Crystal record: Pb4GaTaO8 (Cmmm)

This crystal was modelled from Ba4GaTaO8 (Cmmm; itself a constructed crystal) by replacing Ba by Pb.

How was it computed?
The geometry is from r2SCAN (VASP, 520 eV cutoff) under symmetry constraints. Single-point runs followed with the hybrid HSE06 (VASP). Values from PBEsol (VASP) follow a separate relaxation.

Computing times, on virtual CPUs of a shared Intel Xeon server
Method | k-points | One run
r2SCAN (VASP) | 5×5×5 | 5.7 min on 2 CPUs
PBEsol (VASP) | 5×5×5 | 3.5 min on 2 CPUs
MS0 (VASP) | 5×5×5 | 2.9 min on 4 CPUs
mBJ (VASP) | 5×5×5 | 2.7 min on 4 CPUs
HSE06 (VASP) | 3×3×3 | 8 min on 16 CPUs
HSE06+BSE (VASP) | 5×5×4 | 21 min on 16 CPUs
One run is the wall time to compute the 14-atom cell from scratch, at fixed geometry with those k-points, plus any analysis of its bands, orbitals and charges, which differs between methods. The time of a method with +BSE in its name includes its semilocal bands and screening, but not the run whose gap it borrows.

A machine-learned potential finds that this structure, once disturbed, distorts and gains at least 33 meV per atom. Spin-orbit coupling is left out of the properties listed below, though the crystal holds Pb. Optical values are for the mean permittivity over polarisations, from direct transitions, broadened by 0.1 eV or more, and lack excitons, local fields and phonons. They have a k-mesh of their own (8×8×8), which can leave them a few per cent off. The onset of absorption is not the band gap. In tests on known crystals, it was typically 23% too low in PBEsol and 8% too low in r2SCAN. For HSE06 they come from the transitions of r2SCAN, all moved by the difference between the direct gaps, which can jump by a few tenths of an eV where that gap changes its k-point or its bands. In tests on transparent crystals, the index at 589 nm was typically 11% too high in PBEsol and 6% too high in r2SCAN, and 3 or 4% off with the hybrid HSE06.

What does the calculation predict?
Band gap (eV): r2SCAN gives 2.13, HSE06 gives 2.67, PBEsol gives 1.67
Formation energy (eV/atom): r2SCAN gives −1.820, PBEsol gives −1.696
Volume per atom (Å³): r2SCAN gives 14.36, PBEsol gives 14.18
Onset of strong absorption (10 per μm), in eV: r2SCAN gives 3.20, PBEsol gives 2.76
Reflectance at 589 nm (%): r2SCAN gives 24.0, HSE06 gives 20.7, PBEsol gives 26.9

In r2SCAN the gap is nearly direct; the valence edge is mainly O p and Pb s; the conduction edge is mainly Pb p. Excitons were added by the Bethe-Salpeter equation (HSE06+BSE, in VASP), on r2SCAN bands moved rigidly to the gap of HSE06. The equation's k-mesh and limited bands can put its refractive index 5% off, or 10% near the absorption edge. HSE06's gap is often 1 to 3 eV too narrow in a wide-gap crystal, and about 1 eV in a thin film, which puts the excitons too low by as much, and an index up to 15% too high. In HSE06+BSE, the mean refractive index at 589 nm is 2.97.

What is known of its stability?
At 0 K, the machine-learned potential MACE-MPA-0 finds it unstable, with imaginary vibration at the zone centre (down to 111i cm⁻¹).

Where are the atoms?
{"space_group": "Cmmm (No. 65)", "abc_angstrom": [5.572, 12.965, 5.567], "angles": [90, 90, 90], "sites": [["O", "4i", 0, 0.158, 0], ["O", "4j", 0, 0.344, 0.5], ["O", "8o", 0.2475, 0, 0.2525], ["Ga", "2a", 0, 0, 0], ["Pb", "4i", 0, 0.3444, 0], ["Pb", "4j", 0, 0.1466, 0.5], ["Ta", "2c", 0, 0.5, 0.5]]}